Relaxed structures from a DFT study of the gas-phase addition MoO2Br2 + SiH2Cl2 → MoO(SiH2ClO)Br2Cl

They can include metastable forms and fragments. Learned potentials proposed many of the starting structures.

A free molecule (2 Br, 2 Cl, 2 H, 1 Mo, 2 O and 1 Si atoms, singlet), relaxed in ωB97X-D3(BJ):
10
pbc="F F F"
Mo -0.862 -0.395 0.99
Br -0.039 -2.521 0.064
Br -1.763 1.87 0.818
Cl -2.911 -1.108 0.311
O -0.841 -0.665 2.597
O 0.804 0.293 0.582
Si 1.415 0.588 -0.931
H 2.436 -0.429 -1.233
H 1.913 1.973 -0.967
Cl -0.153 0.395 -2.231
